Relaxed crystal structures

Sr24Hf6O35Se (P1), relaxed in r2SCAN:
{"group": "P1", "cell": {"a": 9.989, "b": 9.955, "c": 12.219, "alpha": 90.34, "beta": 90.47, "gamma": 60.71}, "sites": [["Sr", "1a", 0, 0, 0.25], ["Sr", "1a", 0.0064, 0.0068, 0.755], ["Sr", "1a", 0.0182, 0.335, 0.605], ["Sr", "1a", 0.9838, 0.69, 0.4205], ["Sr", "1a", 0.6686, 0.0399, 0.5889], ["Sr", "1a", 0.3607, 0.9651, 0.4291], ["Sr", "1a", 0.3187, 0.6715, 0.5881], ["Sr", "1a", 0.6868, 0.3487, 0.4209], ["Sr", "1a", 0.6671, 0.6887, 0.5901], ["Sr", "1a", 0.6607, 0.69, 0.0877], ["Sr", "1a", 0.6918, 0.9956, 0.92], ["Sr", "1a", 0.6497, 0.3673, 0.7552], ["Sr", "1a", 0.3376, 0.7058, 0.9198], ["Sr", "1a", 0.0057, 0.6544, 0.7564], ["Sr", "1a", 0.9837, 0.3444, 0.917], ["Sr", "1a", 0.36, 0.0119, 0.7561], ["Sr", "1a", 0.3407, 0.3498, 0.9188], ["Sr", "1a", 0.3253, 0.3327, 0.4177], ["Sr", "1a", 0.3615, 0.6548, 0.2548], ["Sr", "1a", 0.3116, 0.0392, 0.0926], ["Sr", "1a", -0.0123, 0.405, 0.2146], ["Sr", "1a", 0.6706, 0.3258, 0.0844], ["Sr", "1a", 0.6437, 0.0146, 0.255], ["Sr", "1a", 0.0318, 0.6832, 0.0796], ["Hf", "1a", 0.0042, 0.0154, 0.0018], ["Hf", "1a", 0.0039, -0.0028, 0.5094], ["Hf", "1a", 0.6731, 0.6778, 0.3384], ["Hf", "1a", 0.6703, 0.6813, 0.8399], ["Hf", "1a", 0.3404, 0.3431, 0.6692], ["Hf", "1a", 0.3459, 0.3456, 0.1683], ["Se", "1a", 0.05, 0.2027, 0.3896], ["O", "1a", 0.9726, 0.8496, 0.6047], ["O", "1a", 0.8216, 0.0438, 0.403], ["O", "1a", 0.1898, 0.9696, 0.6076], ["O", "1a", 0.1523, 0.8241, 0.4032], ["O", "1a", 0.8512, 0.186, 0.6088], ["O", "1a", 0.8397, 0.5416, 0.4485], ["O", "1a", 0.1558, 0.4949, 0.5698], ["O", "1a", 0.5108, 0.6584, 0.4393], ["O", "1a", 0.4914, 0.3707, 0.5665], ["O", "1a", 0.6434, 0.868, 0.4374], ["O", "1a", 0.3752, 0.1516, 0.576], ["O", "1a", 0.7022, 0.8361, 0.7412], ["O", "1a", 0.6398, 0.5259, 0.9387], ["O", "1a", 0.4895, 0.7076, 0.7371], ["O", "1a", 0.8553, 0.6473, 0.9435], ["O", "1a", 0.8238, 0.5, 0.7389], ["O", "1a", 0.5145, 0.8653, 0.9391], ["O", "1a", 0.5215, 0.1944, 0.7729], ["O", "1a", 0.8243, 0.1671, 0.8981], ["O", "1a", 0.1819, 0.3184, 0.772], ["O", "1a", 0.1606, 0.0395, 0.9009], ["O", "1a", 0.311, 0.5302, 0.7691], ["O", "1a", 0.0349, 0.8257, 0.9011], ["O", "1a", 0.3629, 0.5107, 0.0684], ["O", "1a", 0.3482, 0.173, 0.2597], ["O", "1a", 0.1641, 0.3655, 0.0618], ["O", "1a", 0.5155, 0.3342, 0.2742], ["O", "1a", 0.5044, 0.1743, 0.0629], ["O", "1a", 0.1774, 0.5206, 0.2671], ["O", "1a", 0.1847, 0.8608, 0.1039], ["O", "1a", 0.4871, 0.8332, 0.2377], ["O", "1a", 0.8503, 0.9808, 0.0988], ["O", "1a", 0.8258, 0.7082, 0.2357], ["O", "1a", 0.9716, 0.2005, 0.0981], ["O", "1a", 0.6965, 0.502, 0.2331]]}

Sr24Hf5TiO36 (P-3), relaxed in r2SCAN:
{"group": "P-3", "cell": {"a": 9.888, "c": 12.094}, "sites": [["Sr", "2c", 0, 0, 0.2531], ["Sr", "2d", "1/3", "2/3", 0.0827], ["Sr", "2d", "1/3", "2/3", 0.5827], ["Sr", "6g", 0.0013, 0.3582, 0.2501], ["Sr", "6g", 0.0243, 0.6963, 0.4181], ["Sr", "6g", 0.0245, 0.3331, 0.9163], ["Hf", "1a", 0, 0, 0], ["Hf", "2d", "1/3", "2/3", 0.3334], ["Hf", "2d", "1/3", "2/3", 0.8323], ["Ti", "1b", 0, 0, 0.5], ["O", "6g", 0.0213, 0.8467, 0.5967], ["O", "6g", 0.0269, 0.1841, 0.102], ["O", "6g", 0.1487, 0.6381, 0.9339], ["O", "6g", 0.1496, 0.5076, 0.4345], ["O", "6g", 0.1753, 0.6921, 0.2312], ["O", "6g", 0.1789, 0.4799, 0.7306]]}

Sr24Hf6O35Te (P1), relaxed in r2SCAN:
{"group": "P1", "cell": {"a": 10.047, "b": 9.98, "c": 12.253, "alpha": 90.46, "beta": 90.69, "gamma": 60.84}, "sites": [["Sr", "1a", 0, 0, 0.25], ["Sr", "1a", 0.0107, 0.0145, 0.7551], ["Sr", "1a", 0.0196, 0.3448, 0.6106], ["Sr", "1a", 0.9888, 0.6914, 0.4223], ["Sr", "1a", 0.6728, 0.0489, 0.5913], ["Sr", "1a", 0.3729, 0.9663, 0.4406], ["Sr", "1a", 0.3234, 0.6788, 0.5904], ["Sr", "1a", 0.6873, 0.3606, 0.4234], ["Sr", "1a", 0.6718, 0.698, 0.5946], ["Sr", "1a", 0.6554, 0.71, 0.0908], ["Sr", "1a", 0.6941, 1.0093, 0.9212], ["Sr", "1a", 0.6534, 0.3762, 0.7571], ["Sr", "1a", 0.34, 0.7177, 0.9202], ["Sr", "1a", 0.0102, 0.6638, 0.7573], ["Sr", "1a", 0.9913, 0.3507, 0.9152], ["Sr", "1a", 0.3639, 0.0212, 0.7606], ["Sr", "1a", 0.3463, 0.3599, 0.9197], ["Sr", "1a", 0.3289, 0.3413, 0.4175], ["Sr", "1a", 0.3644, 0.6659, 0.2575], ["Sr", "1a", 0.3056, 0.0546, 0.1029], ["Sr", "1a", -0.0212, 0.4337, 0.1964], ["Sr", "1a", 0.6726, 0.3406, 0.0851], ["Sr", "1a", 0.6486, 0.0226, 0.2582], ["Sr", "1a", 0.0396, 0.6949, 0.0758], ["Hf", "1a", 0.0063, 0.0274, 0.0013], ["Hf", "1a", 0.0063, 0.0033, 0.5102], ["Hf", "1a", 0.6756, 0.6872, 0.3417], ["Hf", "1a", 0.675, 0.6906, 0.8441], ["Hf", "1a", 0.3447, 0.3511, 0.67], ["Hf", "1a", 0.352, 0.3571, 0.1688], ["Te", "1a", 0.0632, 0.2198, 0.3787], ["O", "1a", 0.9739, 0.8585, 0.6053], ["O", "1a", 0.8229, 0.0569, 0.4043], ["O", "1a", 0.1929, 0.9761, 0.6075], ["O", "1a", 0.1502, 0.8296, 0.4047], ["O", "1a", 0.8573, 0.1942, 0.6093], ["O", "1a", 0.8371, 0.5515, 0.454], ["O", "1a", 0.1598, 0.5012, 0.5714], ["O", "1a", 0.5131, 0.6688, 0.4432], ["O", "1a", 0.4943, 0.38, 0.5684], ["O", "1a", 0.6494, 0.8758, 0.4419], ["O", "1a", 0.3834, 0.1576, 0.5791], ["O", "1a", 0.7115, 0.8422, 0.746], ["O", "1a", 0.6372, 0.5403, 0.9415], ["O", "1a", 0.4947, 0.7186, 0.7399], ["O", "1a", 0.8601, 0.6498, 0.9507], ["O", "1a", 0.8271, 0.5087, 0.7433], ["O", "1a", 0.5197, 0.8783, 0.9398], ["O", "1a", 0.525, 0.205, 0.7745], ["O", "1a", 0.8289, 0.1757, 0.8956], ["O", "1a", 0.1871, 0.3262, 0.7728], ["O", "1a", 0.1637, 0.0476, 0.9003], ["O", "1a", 0.3143, 0.5398, 0.7691], ["O", "1a", 0.0396, 0.8339, 0.9007], ["O", "1a", 0.3577, 0.5279, 0.0681], ["O", "1a", 0.37, 0.1788, 0.2589], ["O", "1a", 0.1771, 0.3627, 0.0608], ["O", "1a", 0.512, 0.3599, 0.2766], ["O", "1a", 0.5161, 0.194, 0.0634], ["O", "1a", 0.1764, 0.528, 0.2641], ["O", "1a", 0.1855, 0.8747, 0.1046], ["O", "1a", 0.4881, 0.8438, 0.2436], ["O", "1a", 0.8567, 0.9859, 0.0959], ["O", "1a", 0.8241, 0.7229, 0.2401], ["O", "1a", 0.9699, 0.2142, 0.0933], ["O", "1a", 0.6967, 0.5176, 0.2329]]}

Sr24Hf6O35S (P1), relaxed in r2SCAN:
{"group": "P1", "cell": {"a": 9.97, "b": 9.953, "c": 12.197, "alpha": 90.27, "beta": 90.36, "gamma": 60.49}, "sites": [["Sr", "1a", 0, 0, 0.25], ["Sr", "1a", 0.0048, 0.0059, 0.7545], ["Sr", "1a", 0.0196, 0.3308, 0.6001], ["Sr", "1a", 0.9815, 0.6917, 0.4195], ["Sr", "1a", 0.6675, 0.037, 0.5876], ["Sr", "1a", 0.3537, 0.9697, 0.4246], ["Sr", "1a", 0.317, 0.6709, 0.5869], ["Sr", "1a", 0.688, 0.3452, 0.4197], ["Sr", "1a", 0.6664, 0.6849, 0.588], ["Sr", "1a", 0.663, 0.6844, 0.0863], ["Sr", "1a", 0.6917, 0.9912, 0.9192], ["Sr", "1a", 0.6483, 0.3655, 0.7539], ["Sr", "1a", 0.337, 0.7025, 0.9192], ["Sr", "1a", 0.0043, 0.6523, 0.7552], ["Sr", "1a", 0.9814, 0.3431, 0.9173], ["Sr", "1a", 0.359, 0.0098, 0.7543], ["Sr", "1a", 0.3389, 0.3466, 0.9183], ["Sr", "1a", 0.3271, 0.3339, 0.4177], ["Sr", "1a", 0.3607, 0.6526, 0.2536], ["Sr", "1a", 0.312, 0.0359, 0.0898], ["Sr", "1a", -0.0073, 0.3941, 0.2237], ["Sr", "1a", 0.6704, 0.3221, 0.0843], ["Sr", "1a", 0.6425, 0.0121, 0.2536], ["Sr", "1a", 0.0295, 0.6798, 0.0807], ["Hf", "1a", 0.0035, 0.0123, 0.0017], ["Hf", "1a", 0.0028, -0.003, 0.5084], ["Hf", "1a", 0.6718, 0.6758, 0.337], ["Hf", "1a", 0.6693, 0.6787, 0.8379], ["Hf", "1a", 0.3387, 0.3417, 0.6688], ["Hf", "1a", 0.3433, 0.3432, 0.1678], ["S", "1a", 0.0418, 0.1944, 0.3928], ["O", "1a", 0.9728, 0.848, 0.6047], ["O", "1a", 0.8208, 0.0387, 0.4024], ["O", "1a", 0.1884, 0.9704, 0.6068], ["O", "1a", 0.1537, 0.8229, 0.4025], ["O", "1a", 0.8486, 0.1851, 0.6077], ["O", "1a", 0.8427, 0.5369, 0.445], ["O", "1a", 0.1544, 0.4948, 0.5688], ["O", "1a", 0.5107, 0.6549, 0.4377], ["O", "1a", 0.4909, 0.3689, 0.5659], ["O", "1a", 0.6412, 0.8655, 0.4361], ["O", "1a", 0.371, 0.1523, 0.5734], ["O", "1a", 0.6992, 0.8343, 0.7386], ["O", "1a", 0.6411, 0.5222, 0.9375], ["O", "1a", 0.4879, 0.7046, 0.7356], ["O", "1a", 0.8539, 0.6473, 0.9405], ["O", "1a", 0.8236, 0.4969, 0.7366], ["O", "1a", 0.5131, 0.862, 0.938], ["O", "1a", 0.5205, 0.1909, 0.7718], ["O", "1a", 0.8223, 0.1655, 0.8988], ["O", "1a", 0.1804, 0.3167, 0.7713], ["O", "1a", 0.1596, 0.0376, 0.9006], ["O", "1a", 0.3101, 0.5277, 0.7691], ["O", "1a", 0.0332, 0.8243, 0.9008], ["O", "1a", 0.3643, 0.5053, 0.0677], ["O", "1a", 0.3362, 0.1754, 0.2613], ["O", "1a", 0.1593, 0.3677, 0.0628], ["O", "1a", 0.5172, 0.3259, 0.2728], ["O", "1a", 0.4998, 0.1677, 0.0634], ["O", "1a", 0.1781, 0.521, 0.2677], ["O", "1a", 0.1848, 0.8565, 0.1034], ["O", "1a", 0.4864, 0.832, 0.2355], ["O", "1a", 0.848, 0.9803, 0.0996], ["O", "1a", 0.8261, 0.7045, 0.2342], ["O", "1a", 0.973, 0.1964, 0.0997], ["O", "1a", 0.6962, 0.498, 0.2328]]}

Sr24Hf5SnO36 (P-3), relaxed in r2SCAN:
{"group": "P-3", "cell": {"a": 9.918, "c": 12.109}, "sites": [["Sr", "2c", 0, 0, 0.2514], ["Sr", "2d", "1/3", "2/3", 0.083], ["Sr", "2d", "1/3", "2/3", 0.5831], ["Sr", "6g", 0.0004, 0.3576, 0.2498], ["Sr", "6g", 0.0239, 0.3332, 0.9165], ["Sr", "6g", 0.0241, 0.6918, 0.4172], ["Hf", "1a", 0, 0, 0], ["Hf", "2d", "1/3", "2/3", 0.3332], ["Hf", "2d", "1/3", "2/3", 0.833], ["Sn", "1b", 0, 0, 0.5], ["O", "6g", 0.0256, 0.8417, 0.6009], ["O", "6g", 0.0268, 0.1836, 0.1018], ["O", "6g", 0.1493, 0.5103, 0.4346], ["O", "6g", 0.1493, 0.639, 0.9345], ["O", "6g", 0.1765, 0.6936, 0.2314], ["O", "6g", 0.1773, 0.4821, 0.7314]]}

Sr24Hf5SiO36 (P-3), relaxed in r2SCAN:
{"group": "P-3", "cell": {"a": 9.863, "c": 12.071}, "sites": [["Sr", "2c", 0, 0, 0.2559], ["Sr", "2d", "1/3", "2/3", 0.0818], ["Sr", "2d", "1/3", "2/3", 0.5816], ["Sr", "6g", 0.0029, 0.3588, 0.2502], ["Sr", "6g", 0.0243, 0.7009, 0.4195], ["Sr", "6g", 0.0252, 0.3331, 0.916], ["Hf", "1a", 0, 0, 0], ["Hf", "2d", "1/3", "2/3", 0.333], ["Hf", "2d", "1/3", "2/3", 0.831], ["Si", "1b", 0, 0, 0.5], ["O", "6g", 0.0164, 0.854, 0.5891], ["O", "6g", 0.0271, 0.1844, 0.1024], ["O", "6g", 0.1479, 0.6368, 0.9325], ["O", "6g", 0.1499, 0.5051, 0.4335], ["O", "6g", 0.1739, 0.69, 0.2301], ["O", "6g", 0.1815, 0.477, 0.7292]]}

Sr24Hf5ZrO36 (P-3), relaxed in r2SCAN:
{"group": "P-3", "cell": {"a": 9.928, "c": 12.123}, "sites": [["Sr", "2c", 0, 0, 0.2498], ["Sr", "2d", "1/3", "2/3", 0.0835], ["Sr", "2d", "1/3", "2/3", 0.5835], ["Sr", "6g", 0.0001, 0.3575, 0.7503], ["Sr", "6g", 0.0238, 0.3338, 0.4165], ["Sr", "6g", 0.0238, 0.6905, 0.9167], ["Hf", "1a", 0, 0, 0], ["Hf", "2d", "1/3", "2/3", 0.3334], ["Hf", "2d", "1/3", "2/3", 0.8335], ["Zr", "1b", 0, 0, 0.5], ["O", "6g", 0.0272, 0.8435, 0.1015], ["O", "6g", 0.0281, 0.1852, 0.6024], ["O", "6g", 0.1497, 0.5099, 0.9351], ["O", "6g", 0.1496, 0.6394, 0.435], ["O", "6g", 0.1764, 0.693, 0.732], ["O", "6g", 0.1768, 0.4829, 0.2319]]}
